Relaxed crystal structures

WO2F2 (R3c), relaxed in r2SCAN+rVV10:
{"group": "R3c", "cell": {"a": 10.294, "c": 13.415}, "sites": [["W", "18b", 0.3441, 0.1452, 0.1668], ["O", "18b", 0.2982, -0.0046, 0.2495], ["O", "18b", 0.2041, 0.1985, 0.2503], ["F", "18b", 0.4891, 0.3014, 0.2424], ["F", "18b", 0.1752, 0.0429, 0.0886]]}

WO2F2 (Cmcm), relaxed in r2SCAN+rVV10:
{"group": "Cmcm", "cell": {"a": 5.44, "b": 5.481, "c": 8.343}, "sites": [["W", "4c", 0, 0.1834, 0.25], ["O", "8g", 0.2485, 0.9797, 0.25], ["F", "8f", 0, 0.2532, 0.0323]]}

W5O12F6 (P1), relaxed in r2SCAN+rVV10:
{"group": "P1", "cell": {"a": 5.251, "b": 5.37, "c": 11.356, "alpha": 89.4, "beta": 88.17, "gamma": 89.5}, "sites": [["W", "1a", 0.025, 0.005, 0.019], ["W", "1a", 0.505, 0.5063, 1.006], ["W", "1a", 0.9978, 1.1238, 0.348], ["W", "1a", 0.4906, 0.6204, 0.3299], ["W", "1a", 0.942, 0.0669, 0.684], ["O", "1a", 0.2272, 0.3303, 0.9803], ["O", "1a", 0.3104, 0.832, 0.9817], ["O", "1a", 0.7273, 0.256, 0.0246], ["O", "1a", 0.8068, 0.7564, 0.0298], ["O", "1a", 0.287, 0.2945, 0.3516], ["O", "1a", 0.2035, 0.7943, 0.3556], ["O", "1a", 0.7885, 0.3701, 0.305], ["O", "1a", 0.7074, 0.8709, 0.3131], ["O", "1a", 0.0754, 0.0553, 0.1708], ["O", "1a", 0.9212, 0.0999, 0.5005], ["O", "1a", 0.9599, 0.0421, 0.8384], ["O", "1a", 0.441, 0.5652, 0.1669], ["F", "1a", 0.6056, 0.5631, 0.8501], ["F", "1a", 0.556, 0.5568, 0.4864], ["F", "1a", 0.1076, 0.3677, 0.667], ["F", "1a", 0.632, 0.2279, 0.6808], ["F", "1a", 0.7806, 0.7719, 0.6586], ["F", "1a", 0.2459, 0.9059, 0.6462]]}

WO2F2 (P-1), relaxed in r2SCAN+rVV10:
{"group": "P-1", "cell": {"a": 7.358, "b": 7.415, "c": 7.468, "alpha": 93.33, "beta": 85.17, "gamma": 92.26}, "sites": [["W", "2i", 0.2579, 0.2745, 0.0423], ["W", "2i", 0.7643, 0.2227, 0.001], ["W", "2i", 0.2571, 0.2567, 0.5344], ["O", "2i", 0.501, 0.2933, 0.0523], ["O", "2i", 0.007, 0.2059, 0.9583], ["O", "2i", 0.2059, 0.5072, 0.0581], ["O", "2i", 0.292, 0.0059, -0.0471], ["O", "2i", 0.1908, 0.2104, 0.2624], ["O", "2i", 0.3099, 0.2971, 0.757], ["F", "2i", 0.7833, 0.3148, 0.2349], ["F", "2i", 0.7069, 0.1952, 0.7643], ["F", "2i", 0.4777, 0.1701, 0.4362], ["F", "2i", 0.3279, 0.4798, 0.4483], ["F", "2i", 1.0197, 0.3304, 0.5672], ["F", "2i", 0.1719, 0.0214, 0.5576]]}

Cs2W3O8F4 (C2), relaxed in r2SCAN+rVV10:
{"group": "C2", "cell": {"a": 12.697, "b": 7.36, "c": 7.309, "beta": 121.3}, "sites": [["Cs", "4c", 0.1175, 0, 0.35], ["W", "2a", 0, 0.5115, 0], ["W", "4c", 0.2433, 0.231, 0.0242], ["O", "4c", 0.2958, 0.4886, 0.0265], ["O", "4c", 0.0907, 0.6716, -0.0437], ["O", "4c", 0.0894, 0.3083, -0.0429], ["O", "4c", 0.3186, 0.2303, 0.3008], ["F", "4c", 0.1985, 0.2523, 0.7175], ["F", "4c", 0.1189, 0.4825, 0.2935]]}

CsW2O6F (C2), relaxed in r2SCAN+rVV10:
{"group": "C2", "cell": {"a": 12.62, "b": 7.299, "c": 11.165, "beta": 112.2}, "sites": [["Cs", "2a", 0, 0, 0], ["Cs", "4c", 0.1356, 0.0335, 0.4055], ["W", "4c", 0.0695, 0.521, 0.2071], ["W", "4c", 0.3119, 0.2641, 0.2063], ["W", "4c", 0.3249, 0.7608, 0.206], ["O", "4c", 0.35, 0.5135, 0.1773], ["O", "4c", 0.7732, 0.5142, 0.1864], ["O", "4c", 0.1724, 0.7007, 0.1963], ["O", "4c", 0.9608, 0.6985, 0.2039], ["O", "4c", 0.1585, 0.3356, 0.1606], ["O", "4c", 0.9507, 0.3365, 0.1666], ["O", "4c", 0.1311, 0.4815, 0.3708], ["O", "4c", 0.3531, 0.2827, 0.3713], ["O", "4c", 0.3886, 0.7565, 0.3717], ["F", "2a", 0, 0.5595, 0], ["F", "4c", 0.2653, 0.2576, 0.0005]]}

CsW2O6F (C2), relaxed in r2SCAN+rVV10:
{"group": "C2", "cell": {"a": 12.606, "b": 7.32, "c": 11.036, "beta": 111.04}, "sites": [["Cs", "2a", 0, 0, 0], ["Cs", "4c", 0.1396, 0.0229, 0.4094], ["W", "4c", 0.0669, 0.5256, 0.2116], ["W", "4c", 0.2981, 0.2597, 0.1699], ["W", "4c", 0.3248, 0.7593, 0.213], ["O", "4c", 0.3494, 0.5166, 0.1843], ["O", "4c", 0.7697, 0.5154, 0.1897], ["O", "4c", 0.171, 0.7037, 0.2018], ["O", "4c", 0.9578, 0.7018, 0.2077], ["O", "4c", 0.1549, 0.3406, 0.1622], ["O", "4c", 0.9489, 0.3404, 0.1707], ["O", "4c", 0.1251, 0.4863, 0.3754], ["F", "4c", 0.342, 0.2861, 0.3615], ["O", "4c", 0.3847, 0.7628, 0.3793], ["F", "2a", 0, 0.5668, 0], ["O", "4c", 0.2633, 0.2589, 0.0002]]}

Cs2W3O8F4 (C2), relaxed in r2SCAN:
{"group": "C2", "cell": {"a": 12.755, "b": 7.371, "c": 7.54, "beta": 120.42}, "sites": [["Cs", "4c", 0.1239, 0, 0.3564], ["W", "2a", 0, 0.5119, 0], ["W", "4c", 0.2433, 0.233, 0.0246], ["O", "4c", 0.2891, 0.488, 0.0013], ["O", "4c", 0.0924, 0.6711, -0.0385], ["O", "4c", 0.0909, 0.3082, -0.0374], ["O", "4c", 0.3193, 0.2489, 0.2901], ["F", "4c", 0.1956, 0.2334, 0.7256], ["F", "4c", 0.1132, 0.4838, 0.284]]}

TlW2O6F (C2), relaxed in r2SCAN+rVV10:
{"group": "C2", "cell": {"a": 12.609, "b": 7.297, "c": 10.597, "beta": 113.18}, "sites": [["Tl", "2a", 0, 0, 0], ["Tl", "4c", 0.1385, 0.0576, 0.4142], ["W", "4c", 0.0744, 0.5561, 0.2196], ["W", "4c", 0.3142, 0.2937, 0.2181], ["W", "4c", 0.3282, 0.7872, 0.2176], ["O", "4c", 0.3517, 0.544, 0.1821], ["O", "4c", 0.7789, 0.5451, 0.2012], ["O", "4c", 0.1703, 0.737, 0.1945], ["O", "4c", 0.9631, 0.731, 0.2125], ["O", "4c", 0.1611, 0.3671, 0.1719], ["O", "4c", 0.9577, 0.3694, 0.1891], ["O", "4c", 0.1473, 0.531, 0.3944], ["O", "4c", 0.3611, 0.3229, 0.3933], ["O", "4c", 0.3831, 0.7706, 0.3938], ["F", "2a", 0, 0.5818, 0], ["F", "4c", 0.26, 0.292, 0.0006]]}

RbW2O6F (C2), relaxed in r2SCAN+rVV10:
{"group": "C2", "cell": {"a": 12.562, "b": 7.279, "c": 10.828, "beta": 112.85}, "sites": [["Rb", "2a", 0, 0, 0], ["Rb", "4c", 0.1396, 0.0559, 0.4105], ["W", "4c", 0.0724, 0.51, 0.2104], ["W", "4c", 0.326, 0.287, 0.214], ["W", "4c", 0.3178, 0.7834, 0.212], ["O", "4c", 0.3529, 0.531, 0.1793], ["O", "4c", 0.7742, 0.5318, 0.1928], ["O", "4c", 0.173, 0.7101, 0.2074], ["O", "4c", 0.9682, 0.7067, 0.2174], ["O", "4c", 0.1613, 0.3447, 0.1582], ["O", "4c", 0.9474, 0.3469, 0.1646], ["O", "4c", 0.1363, 0.4689, 0.3799], ["O", "4c", 0.358, 0.3065, 0.383], ["O", "4c", 0.3919, 0.7704, 0.3821], ["F", "2a", 0, 0.5795, 0], ["F", "4c", 0.2752, 0.2696, 0.0009]]}

CsTaWO5F2 (Cm), relaxed in r2SCAN+rVV10:
{"group": "Cm", "cell": {"a": 12.882, "b": 7.384, "c": 10.757, "beta": 112.92}, "sites": [["Cs", "2a", 0, 0, 0], ["Cs", "2a", 0.1629, 0, 0.4143], ["Cs", "2a", 0.8857, 0, 0.5972], ["Ta", "2a", 0.5764, 0, 0.197], ["Ta", "4b", 0.1936, 0.2449, 0.8039], ["W", "2a", 0.4503, 0, 0.8209], ["W", "4b", 0.3208, 0.2491, 0.1882], ["O", "2a", 0.8589, 0, 0.2234], ["O", "2a", 0.2763, 0, 0.1742], ["O", "4b", 0.1666, 0.3112, 0.1763], ["O", "4b", 0.9662, 0.313, 0.2212], ["O", "2a", 0.4763, 0, 1.0027], ["O", "4b", 0.2746, 0.2779, 0.0073], ["O", "2a", 0.7152, 0, 0.7827], ["O", "2a", 0.1595, 0, 0.842], ["O", "4b", 0.0482, 0.3177, 0.8294], ["O", "4b", 0.8289, 0.3178, 0.7871], ["F", "2a", 0.6519, 0, 0.391], ["F", "4b", 0.3489, 0.2295, 0.379], ["F", "2a", 0.3962, 0, 0.6262], ["F", "4b", 0.1021, 0.2107, 0.6154]]}

CsScWO3F4 (P1), relaxed in r2SCAN+rVV10:
{"group": "P1", "cell": {"a": 7.555, "b": 7.402, "c": 11.153, "alpha": 90.37, "beta": 110.25, "gamma": 119.27}, "sites": [["Cs", "1a", 0, 0, 0], ["Cs", "1a", 0.3137, 0.2206, 0.4211], ["Cs", "1a", 0.7646, 0.9152, 0.58], ["Sc", "1a", 0.1499, 0.5915, 0.1878], ["Sc", "1a", 0.3784, 0.4544, 0.8012], ["Sc", "1a", 0.3816, 0.9615, 0.8004], ["W", "1a", 0.8685, 0.4669, 0.7816], ["W", "1a", 0.6189, 0.5708, 0.1971], ["W", "1a", 0.6848, 0.1093, 0.2021], ["O", "1a", 0.709, 0.8669, 0.1984], ["O", "1a", 0.5752, 0.3003, 0.1552], ["O", "1a", 0.3339, 0.484, 0.1472], ["O", "1a", 0.9337, 0.2801, 0.1799], ["O", "1a", 0.072, 0.7272, 0.779], ["O", "1a", 0.6487, 0.507, 0.7697], ["O", "1a", 0.7049, 0.5973, 0.3638], ["O", "1a", 0.7649, 0.174, 0.3673], ["O", "1a", 0.769, 0.3262, 0.6267], ["F", "1a", 0.3563, 0.9032, 0.1812], ["F", "1a", 0.9421, 0.6871, 0.2071], ["F", "1a", 0.1131, 0.396, 0.8493], ["F", "1a", 0.7179, 0.1881, 0.8425], ["F", "1a", 0.993, 0.5634, -0.0121], ["F", "1a", 0.5819, 0.5794, -0.0022], ["F", "1a", 0.5062, 0.9751, -0.0021], ["F", "1a", 0.4749, 0.7546, 0.7788], ["F", "1a", 0.3064, 0.1707, 0.8489], ["F", "1a", 0.3216, 0.6525, 0.3711], ["F", "1a", 0.1824, 0.3227, 0.6232], ["F", "1a", 0.3041, 0.9899, 0.6237]]}

CsWMoO6F (P1), relaxed in r2SCAN+rVV10:
{"group": "P1", "cell": {"a": 7.3, "b": 7.291, "c": 11.1, "alpha": 89.53, "beta": 109.51, "gamma": 119.95}, "sites": [["Cs", "1a", 0, 0, 0], ["Cs", "1a", 0.257, 0.1608, 0.4076], ["Cs", "1a", 0.7159, 0.8907, 0.5943], ["Mo", "1a", 0.127, 0.5947, 0.2097], ["Mo", "1a", 0.3829, 0.9431, 0.7952], ["Mo", "1a", 0.3226, 0.4174, 0.7918], ["W", "1a", 0.8481, 0.4613, 0.7923], ["W", "1a", 0.5997, 0.5626, 0.2046], ["W", "1a", 0.6483, 0.08, 0.2026], ["O", "1a", 0.6727, 0.8461, 0.1609], ["O", "1a", 0.2748, 0.1509, 0.8009], ["O", "1a", 0.5451, 0.2823, 0.2024], ["O", "1a", 0.4549, 0.741, 0.8338], ["O", "1a", 0.3386, 0.8659, 0.202], ["O", "1a", 0.6416, 0.5285, 0.8033], ["O", "1a", 0.9068, 0.652, 0.2012], ["O", "1a", 0.0667, 0.7351, 0.7903], ["O", "1a", 0.3006, 0.4812, 0.163], ["O", "1a", 0.6737, 0.1778, 0.8436], ["O", "1a", 0.8873, 0.28, 0.1612], ["O", "1a", 0.0822, 0.3784, 0.8319], ["O", "1a", 0.2394, 0.598, 0.3711], ["O", "1a", 0.7195, 0.3453, 0.6289], ["O", "1a", 0.7016, 0.6484, 0.3705], ["O", "1a", 0.3042, 0.9078, 0.6305], ["O", "1a", 0.783, 0.1235, 0.3691], ["O", "1a", 0.2174, 0.3978, 0.628], ["F", "1a", -0.0044, 0.5616, 0.9977], ["F", "1a", 0.5043, 0.4821, 0.0012], ["F", "1a", 0.4423, 1.0031, 0.0004]]}

CsTaWO5F2 (P1), relaxed in r2SCAN+rVV10:
{"group": "P1", "cell": {"a": 7.415, "b": 7.447, "c": 10.722, "alpha": 90.02, "beta": 109.59, "gamma": 120.28}, "sites": [["Cs", "1a", 0, 0, 0], ["Cs", "1a", 0.3266, 0.1632, 0.4177], ["Cs", "1a", 0.7747, 0.8933, 0.5985], ["Ta", "1a", 0.1506, 0.58, 0.199], ["Ta", "1a", 0.3906, 0.4477, 0.8053], ["Ta", "1a", 0.3879, 0.954, 0.8054], ["W", "1a", 0.9017, 0.4547, 0.8217], ["W", "1a", 0.6328, 0.5476, 0.1869], ["W", "1a", 0.6492, 0.0563, 0.1911], ["O", "1a", 0.7294, 0.8661, 0.2263], ["O", "1a", 0.5456, 0.2742, 0.1708], ["O", "1a", 0.3367, 0.4862, 0.1793], ["O", "1a", 0.3375, 0.8593, 0.1762], ["O", "1a", 0.9345, 0.2871, 0.2237], ["O", "1a", 0.9329, 0.657, 0.2223], ["O", "1a", 0.9531, 0.4798, 0.004], ["O", "1a", 0.5505, 0.5587, 0.0083], ["O", "1a", 0.5561, 1.0036, 0.0083], ["O", "1a", 0.4352, 0.7232, 0.7834], ["O", "1a", 0.3216, 0.166, 0.8397], ["O", "1a", 0.0989, 0.3725, 0.8307], ["O", "1a", 0.1018, 0.7365, 0.8337], ["O", "1a", 0.6584, 0.1539, 0.7849], ["O", "1a", 0.6621, 0.5183, 0.7882], ["F", "1a", 0.3078, 0.664, 0.3931], ["F", "1a", 0.7005, 0.5866, 0.3797], ["F", "1a", 0.698, 0.1302, 0.3783], ["F", "1a", 0.7996, 0.4077, 0.6268], ["F", "1a", 0.2066, 0.3214, 0.6159], ["F", "1a", 0.2021, 0.8907, 0.6161]]}

CsNbWO5F2 (P1), relaxed in r2SCAN+rVV10:
{"group": "P1", "cell": {"a": 7.466, "b": 7.448, "c": 10.694, "alpha": 90.03, "beta": 109.9, "gamma": 120.07}, "sites": [["Cs", "1a", 0, 0, 0], ["Cs", "1a", 0.3207, 0.1574, 0.4154], ["Cs", "1a", 0.7723, 0.892, 0.5963], ["Nb", "1a", 0.1599, 0.581, 0.1962], ["Nb", "1a", 0.395, 0.4575, 0.8017], ["Nb", "1a", 0.3879, 0.966, 0.8045], ["W", "1a", 0.9067, 0.4561, 0.8215], ["W", "1a", 0.6391, 0.5476, 0.1868], ["W", "1a", 0.654, 0.0584, 0.1915], ["O", "1a", 0.7253, 0.8615, 0.229], ["O", "1a", 0.5467, 0.272, 0.1686], ["O", "1a", 0.3315, 0.4799, 0.1757], ["O", "1a", 0.3332, 0.8543, 0.1737], ["O", "1a", 0.9333, 0.2812, 0.2241], ["O", "1a", 0.9313, 0.6547, 0.2224], ["O", "1a", 0.9446, 0.4725, 0.002], ["O", "1a", 0.5484, 0.5588, 0.008], ["O", "1a", 0.5537, 0.9965, 0.0081], ["O", "1a", 0.4253, 0.7176, 0.7798], ["O", "1a", 0.3215, 0.165, 0.8426], ["O", "1a", 0.0934, 0.3673, 0.8295], ["O", "1a", 0.097, 0.7334, 0.8337], ["O", "1a", 0.6513, 0.1491, 0.7823], ["O", "1a", 0.6573, 0.5164, 0.787], ["F", "1a", 0.3041, 0.6582, 0.3922], ["F", "1a", 0.6911, 0.5781, 0.3781], ["F", "1a", 0.6897, 0.1257, 0.3771], ["F", "1a", 0.7894, 0.4018, 0.6254], ["F", "1a", 0.1999, 0.3096, 0.6149], ["F", "1a", 0.193, 0.886, 0.6144]]}

CsNbWO5F2 (P1), relaxed in r2SCAN+rVV10:
{"group": "P1", "cell": {"a": 7.35, "b": 7.374, "c": 11.18, "alpha": 90.07, "beta": 109.19, "gamma": 120.19}, "sites": [["Cs", "1a", 0, 0, 0], ["Cs", "1a", 0.2971, 0.1328, 0.4094], ["Cs", "1a", 0.7656, 0.8724, 0.6043], ["Nb", "1a", 0.1414, 0.5758, 0.1885], ["Nb", "1a", 0.3972, 0.4498, 0.8066], ["Nb", "1a", 0.3723, 0.941, 0.812], ["W", "1a", 0.8679, 0.4148, 0.7763], ["W", "1a", 0.6426, 0.5551, 0.2153], ["W", "1a", 0.6676, 0.0691, 0.2188], ["O", "1a", 0.7266, 0.8527, 0.2046], ["O", "1a", 0.5649, 0.2715, 0.1774], ["O", "1a", 0.3422, 0.4778, 0.1668], ["O", "1a", 0.3467, 0.8536, 0.1667], ["O", "1a", 0.942, 0.2784, 0.2072], ["O", "1a", 0.9356, 0.6491, 0.2028], ["O", "1a", 0.4588, 0.7234, 0.7926], ["O", "1a", 0.3304, 0.1596, 0.847], ["O", "1a", 0.1041, 0.3621, 0.8218], ["O", "1a", 0.1018, 0.72, 0.8262], ["O", "1a", 0.6676, 0.1433, 0.7941], ["O", "1a", 0.6767, 0.5097, 0.797], ["O", "1a", 0.7241, 0.5932, 0.3798], ["O", "1a", 0.7347, 0.113, 0.3821], ["O", "1a", 0.7817, 0.3785, 0.6115], ["F", "1a", 0.9718, 0.4734, -0.0007], ["F", "1a", 0.5566, 0.5454, 1.0013], ["F", "1a", 0.5605, 0.996, 1.002], ["F", "1a", 0.3162, 0.6562, 0.3723], ["F", "1a", 0.2366, 0.3183, 0.6251], ["F", "1a", 0.2254, 0.8946, 0.6268]]}

CsNbWO5F2 (Pmn21), relaxed in r2SCAN+rVV10:
{"group": "Pmn2_1", "cell": {"a": 5.459, "b": 10.431, "c": 5.485}, "sites": [["Cs", "2a", 0, 0.499, 0.5], ["W", "2a", 0, 0.1771, 0.0319], ["Nb", "2a", 0, 0.8155, 0.0383], ["O", "2a", 0, 0.0031, 0.9984], ["O", "4b", 0.2474, 0.1931, 0.244], ["O", "4b", 0.2437, 0.1948, 0.7538], ["F", "2a", 0, 0.3687, 0.996], ["F", "2a", 0, 0.626, 0.9912]]}

CsNbWO5F2 (Pmm2), relaxed in r2SCAN+rVV10:
{"group": "Pmm2", "cell": {"a": 5.456, "b": 10.377, "c": 5.46}, "sites": [["Cs", "1a", 0, 0, 0], ["Cs", "1c", 0.5, 0, 0.4622], ["Nb", "2g", 0, 0.3173, 0.4403], ["W", "2h", 0.5, 0.323, 0.9547], ["O", "1b", 0, 0.5, 0.4396], ["O", "1d", 0.5, 0.5, 0.0289], ["O", "4i", 0.2539, 0.325, 0.7402], ["O", "4i", 0.258, 0.2893, 0.2267], ["F", "2g", 0, 0.1298, 0.5303], ["F", "2h", 0.5, 0.1314, 0.9439]]}

CsNbWO5F2 (P21), relaxed in r2SCAN+rVV10:
{"group": "P2_1", "cell": {"a": 5.404, "b": 5.435, "c": 10.452, "beta": 90.03}, "sites": [["Cs", "2a", 0.2399, 0, 0.4994], ["Nb", "2a", 0.2442, 0.4641, 0.8165], ["W", "2a", 0.2424, 0.4707, 0.1763], ["O", "2a", 0.0322, 0.7914, 0.7975], ["O", "2a", 0.0406, 0.7812, 0.2035], ["O", "2a", 0.2212, 0.5072, 0.0031], ["O", "2a", 0.462, 0.2247, 0.1822], ["O", "2a", 0.472, 0.2149, 0.8159], ["F", "2a", 0.2721, 0.5074, 0.6275], ["F", "2a", 0.2731, 0.503, 0.3672]]}
